Relaxed structures: Pm-3m FeCo(110) on Fm-3m SrF2(110)

2 cells of FeCo(110) on 1 of SrF2(110), with [1-10] along [1-10]; the film is strained by +2.1% and +2.1% in the plane and −2.3% along its normal. The learned potential PET-MAD placed the film on the substrate, for up to three pairs of terminations. DFT then relaxed up to 6 Å on each side of the interface, with the rest of the substrate held and the rest of the film rigid, and the same atoms of each slab alone.

The interface (12 Co, 18 F, 12 Fe and 9 Sr atoms), relaxed in r2SCAN+rVV10:
51
Lattice="4.0827 0 0 0 5.7739 0 0 0 43.2" pbc="T T F"
F 2.042 1.354 7.383
F 2.042 4.419 7.376
Sr 0 0 7.511
Sr 2.04 2.887 9.335
F 0.001 1.447 9.423
F 0.001 4.326 9.421
F 2.042 1.446 11.425
F 2.042 4.326 11.424
Sr 4.082 0 11.46
F 0 1.444 13.481
Sr 2.041 2.887 13.481
F 0 4.33 13.481
Sr 0 0 15.522
F 2.041 1.444 15.522
F 2.041 4.33 15.522
F 0 1.444 17.564
Sr 2.041 2.887 17.564
F 0 4.33 17.564
Sr 4.082 0 19.575
F 2.04 1.446 19.609
F 2.04 4.329 19.609
F 4.081 1.468 21.591
F 4.081 4.308 21.591
Sr 2.039 2.888 21.691
Sr 4.08 0.001 23.519
F 2.038 1.418 23.724
F 2.038 4.363 23.719
Fe 2.042 1.408 26.028
Fe 2.042 4.374 26.032
Co 4.079 2.891 26.272
Co 4.082 0.004 26.371
Co 2.042 0.005 28.123
Fe 0.001 1.47 28.138
Co 2.043 2.891 28.102
Fe 0.001 4.313 28.138
Co 4.082 0.005 30.119
Fe 2.04 1.448 30.082
Co 4.081 2.891 30.124
Fe 2.04 4.335 30.082
Co 2.043 0.005 32.07
Fe 0.002 1.448 32.07
Co 2.043 2.892 32.07
Fe 0.002 4.335 32.07
Co 0.002 0.005 34.024
Fe 2.043 1.448 34.024
Co 0.002 2.892 34.024
Fe 2.043 4.335 34.024
Co 2.043 0.005 35.977
Fe 0.002 1.448 35.977
Co 2.043 2.892 35.977
Fe 0.002 4.335 35.977

The strained slab of Pm-3m FeCo(110) alone (12 Co and 12 Fe atoms), relaxed in r2SCAN+rVV10:
24
Lattice="4.0827 0 0 0 5.7739 0 0 0 23.04" pbc="T T F"
Co 0.018 0.016 6.644
Fe 2.06 1.459 6.593
Co 0.018 2.902 6.644
Fe 2.06 4.346 6.593
Fe 0.019 1.459 8.529
Fe 0.019 4.346 8.529
Co 2.06 0.016 8.554
Co 2.06 2.902 8.554
Co 0.019 0.016 10.528
Fe 2.06 1.459 10.526
Co 0.019 2.902 10.528
Fe 2.06 4.346 10.526
Co 2.06 0.016 12.497
Fe 0.019 1.459 12.497
Co 2.06 2.902 12.497
Fe 0.019 4.346 12.497
Co 0.019 0.016 14.451
Fe 2.06 1.459 14.451
Co 0.019 2.902 14.451
Fe 2.06 4.346 14.451
Co 2.06 0.016 16.404
Fe 0.019 1.459 16.404
Co 2.06 2.902 16.404
Fe 0.019 4.346 16.404
